Relaxed crystal structures

LaSnTaO6 (P4/mmm), relaxed in r2SCAN+rVV10:
{"group": "P4/mmm", "cell": {"a": 5.646, "c": 7.966}, "sites": [["La", "2g", 0, 0, 0.2625], ["Sn", "2e", 0, 0.5, 0.5], ["Ta", "2f", 0, 0.5, 0], ["O", "4i", 0, 0.5, 0.2429], ["O", "4j", 0.2327, 0.2327, 0], ["O", "4k", 0.2229, 0.2229, 0.5]]}

LaSnTaO6 (Pna21), relaxed in r2SCAN+rVV10:
{"group": "Pna2_1", "cell": {"a": 11.218, "b": 5.505, "c": 7.665}, "sites": [["La", "4a", 0.0395, 0.5408, 0.25], ["Ta", "4a", 0.1445, 0.0466, 0.9963], ["Sn", "4a", 0.1422, 0.0418, 0.5041], ["O", "4a", 0.9779, 0.236, 0.0361], ["O", "4a", 0.975, 0.2236, 0.4636], ["O", "4a", 0.2039, 0.369, 0.0592], ["O", "4a", 0.2133, 0.3758, 0.4415], ["O", "4a", 0.1445, 0.9463, 0.2443], ["O", "4a", 0.8768, 0.8436, 0.2545]]}

LaSnTaO6 (P312), relaxed in r2SCAN+rVV10:
{"group": "P312", "cell": {"a": 5.356, "c": 5.12}, "sites": [["La", "1a", 0, 0, 0], ["Sn", "1d", "1/3", "2/3", 0.5], ["Ta", "1f", "2/3", "1/3", 0.5], ["O", "6l", 0.3752, 0.0094, 0.2832]]}

LaSnSbO6 (P312), relaxed in r2SCAN+rVV10:
{"group": "P312", "cell": {"a": 5.334, "c": 5.175}, "sites": [["La", "1a", 0, 0, 0], ["Sn", "1d", "1/3", "2/3", 0.5], ["Sb", "1f", "2/3", "1/3", 0.5], ["O", "6l", 0.3733, 0.0104, 0.2846]]}

LaSnSbO6 (Pna21), relaxed in r2SCAN+rVV10:
{"group": "Pna2_1", "cell": {"a": 11.108, "b": 5.564, "c": 7.654}, "sites": [["La", "4a", 0.0399, 0.5406, 0.25], ["Sb", "4a", 0.1409, 0.0487, 0.9972], ["Sn", "4a", 0.1442, 0.0484, 0.5026], ["O", "4a", 0.9802, 0.2266, 0.0363], ["O", "4a", 0.9731, 0.2285, 0.462], ["O", "4a", 0.2054, 0.3676, 0.0605], ["O", "4a", 0.2075, 0.3863, 0.4456], ["O", "4a", 0.144, 0.9411, 0.2442], ["O", "4a", 0.8771, 0.8404, 0.2549]]}

LaSnTaO6 (P21/c), relaxed in r2SCAN+rVV10:
{"group": "P2_1/c", "cell": {"a": 5.381, "b": 15.295, "c": 5.779, "beta": 89.74}, "sites": [["La", "4e", 0.7562, 0.0001, 0.2262], ["Ta", "4e", 0.3192, 0.1684, 0.3288], ["Sn", "4e", 0.8142, 0.1723, 0.6773], ["O", "4e", 0.4105, 0.0942, 0.0974], ["O", "4e", 0.9088, 0.0839, 0.9081], ["O", "4e", 0.0376, 0.1004, 0.4368], ["O", "4e", 0.524, 0.0974, 0.5579], ["O", "4e", 0.1558, 0.2594, 0.1479], ["O", "4e", 0.6428, 0.2606, 0.8873]]}

LaSnTaO6 (P21/c), relaxed in r2SCAN+rVV10:
{"group": "P2_1/n", "cell": {"a": 5.512, "b": 11.193, "c": 7.674, "beta": 89.7}, "sites": [["La", "4e", 0.5407, 0.0402, 0.2487], ["Ta", "4e", 0.0456, 0.1444, 0.9966], ["Sn", "4e", 0.0436, 0.141, 0.5044], ["O", "4e", 0.224, 0.9747, 0.0363], ["O", "4e", 0.237, 0.9779, 0.4634], ["O", "4e", 0.3691, 0.2042, 0.0578], ["O", "4e", 0.3764, 0.2136, 0.441], ["O", "4e", 0.9474, 0.144, 0.2444], ["O", "4e", 0.8434, 0.8774, 0.2446]]}

LaSnTaO6 (Pc), relaxed in r2SCAN+rVV10:
{"group": "Pc", "cell": {"a": 30.618, "b": 5.743, "c": 5.385, "beta": 85.47}, "sites": [["La", "2a", 0, 0.2251, 0.75], ["La", "2a", 0.1737, 0.2332, 0.7792], ["La", "2a", 0.3475, 0.2336, 0.8087], ["La", "2a", 0.5213, 0.2337, 0.8383], ["Ta", "2a", 0.0889, 0.319, 0.264], ["Ta", "2a", 0.2626, 0.3176, 0.2944], ["Ta", "2a", 0.4364, 0.3172, 0.3235], ["Ta", "2a", 0.6094, 0.3245, 0.3661], ["Sn", "2a", 0.6888, 0.1648, 0.8219], ["Sn", "2a", 0.7642, 0.339, 0.2912], ["Sn", "2a", 0.84, 0.1592, 0.7567], ["Sn", "2a", 0.9167, 0.331, 0.2181], ["O", "2a", 0.0494, 0.1008, 0.3939], ["O", "2a", 0.0533, 0.4349, 0.0015], ["O", "2a", 0.9581, 0.0856, 0.0994], ["O", "2a", 0.9537, 0.4398, 0.4917], ["O", "2a", 0.2231, 0.1006, 0.4251], ["O", "2a", 0.2271, 0.4349, 0.032], ["O", "2a", 0.1326, 0.1033, 0.1409], ["O", "2a", 0.1295, 0.4405, 0.5105], ["O", "2a", 0.3968, 0.1007, 0.4546], ["O", "2a", 0.4009, 0.4351, 0.0617], ["O", "2a", 0.3063, 0.1026, 0.17], ["O", "2a", 0.3032, 0.4401, 0.54], ["O", "2a", 0.5694, 0.103, 0.4709], ["O", "2a", 0.5741, 0.4357, 0.0986], ["O", "2a", 0.4799, 0.1019, 0.1978], ["O", "2a", 0.4771, 0.44, 0.5684], ["O", "2a", 0.6509, 0.1253, 0.174], ["O", "2a", 0.6426, 0.3716, 0.6788], ["O", "2a", 0.7201, 0.11, 0.476], ["O", "2a", 0.7255, 0.3994, 0.9862], ["O", "2a", 0.8016, 0.1055, 0.0978], ["O", "2a", 0.7954, 0.3839, 0.6113], ["O", "2a", 0.8716, 0.1162, 0.4115], ["O", "2a", 0.879, 0.3893, 0.904]]}

LaSnTaO6 (P-1), no spin, relaxed in r2SCAN+rVV10:
{"group": "P-1", "cell": {"a": 30.629, "b": 5.73, "c": 5.379, "alpha": 90, "beta": 85.44, "gamma": 89.7}, "sites": [["Ta", "2i", 0, 0.3168, 0.2501], ["Ta", "2i", 0.1734, 0.3135, 0.2809], ["Ta", "2i", 0.1737, 0.6788, 0.7792], ["Ta", "2i", 0.3449, 0.3246, 0.327], ["Sn", "2i", 0.3474, 0.6729, 0.8245], ["Sn", "2i", 0.4243, 0.1628, 0.7826], ["Sn", "2i", 0.424, 0.8401, 0.2839], ["Sn", "2i", 0.5, 0.3394, 0.2501], ["La", "2i", 0.0868, 0.2319, 0.7653], ["La", "2i", 0.0868, 0.7634, 0.2646], ["La", "2i", 0.2603, 0.2227, 0.7976], ["La", "2i", 0.2602, 0.7624, 0.2916], ["O", "2i", 0.0416, 0.0993, 0.1224], ["O", "2i", 0.0416, 0.8984, 0.6224], ["O", "2i", 0.0381, 0.4377, 0.5027], ["O", "2i", 0.0381, 0.5601, 0.0026], ["O", "2i", 0.1319, 0.0974, 0.4072], ["O", "2i", 0.1319, 0.8955, 0.9074], ["O", "2i", 0.1354, 0.4356, 0.0276], ["O", "2i", 0.1354, 0.5575, 0.5272], ["O", "2i", 0.2151, 0.096, 0.1535], ["O", "2i", 0.2146, 0.8964, 0.6498], ["O", "2i", 0.2118, 0.4337, 0.5324], ["O", "2i", 0.2118, 0.5556, 0.0318], ["O", "2i", 0.3071, 0.0927, 0.4321], ["O", "2i", 0.3023, 0.9035, 0.9375], ["O", "2i", 0.3106, 0.4283, 0.0616], ["O", "2i", 0.3096, 0.5504, 0.5503], ["O", "2i", 0.3895, 0.1266, 0.1339], ["O", "2i", 0.3893, 0.8928, 0.6266], ["O", "2i", 0.3815, 0.3853, 0.6362], ["O", "2i", 0.3807, 0.6226, 0.146], ["O", "2i", 0.4593, 0.1093, 0.4386], ["O", "2i", 0.4589, 0.8918, 0.9397], ["O", "2i", 0.4648, 0.3925, 0.9377], ["O", "2i", 0.4649, 0.609, 0.4383]]}

LaSnTaO6 (P21/m), relaxed in r2SCAN+rVV10:
{"group": "P2_1/m", "cell": {"a": 11.239, "b": 7.634, "c": 5.526, "beta": 90.65}, "sites": [["La", "2e", 0.0405, 0.25, 0.5393], ["La", "2e", 0.5395, 0.25, 0.9567], ["Ta", "4f", 0.1448, 0.9958, 0.0452], ["Sn", "4f", 0.6405, 0.9964, 0.4575], ["O", "4f", 0.9748, 0.0351, 0.2247], ["O", "4f", 0.4779, 0.0389, 0.2636], ["O", "4f", 0.2018, 0.0575, 0.3671], ["O", "4f", 0.7168, 0.0583, 0.1226], ["O", "2e", 0.1405, 0.25, 0.9537], ["O", "2e", 0.6494, 0.25, 0.5677], ["O", "2e", 0.8818, 0.25, 0.8548], ["O", "2e", 0.3723, 0.25, 0.6704]]}

LaSnTaO6 (P21/c), relaxed in r2SCAN:
{"group": "P2_1/n", "cell": {"a": 5.524, "b": 11.239, "c": 7.692, "beta": 89.69}, "sites": [["La", "4e", 0.5411, 0.0408, 0.2486], ["Ta", "4e", 0.0452, 0.1442, 0.9965], ["Sn", "4e", 0.0431, 0.1408, 0.5046], ["O", "4e", 0.2241, 0.975, 0.0357], ["O", "4e", 0.237, 0.9784, 0.464], ["O", "4e", 0.3672, 0.2049, 0.0576], ["O", "4e", 0.3749, 0.2146, 0.4418], ["O", "4e", 0.9475, 0.1432, 0.2444], ["O", "4e", 0.8446, 0.8776, 0.2444]]}
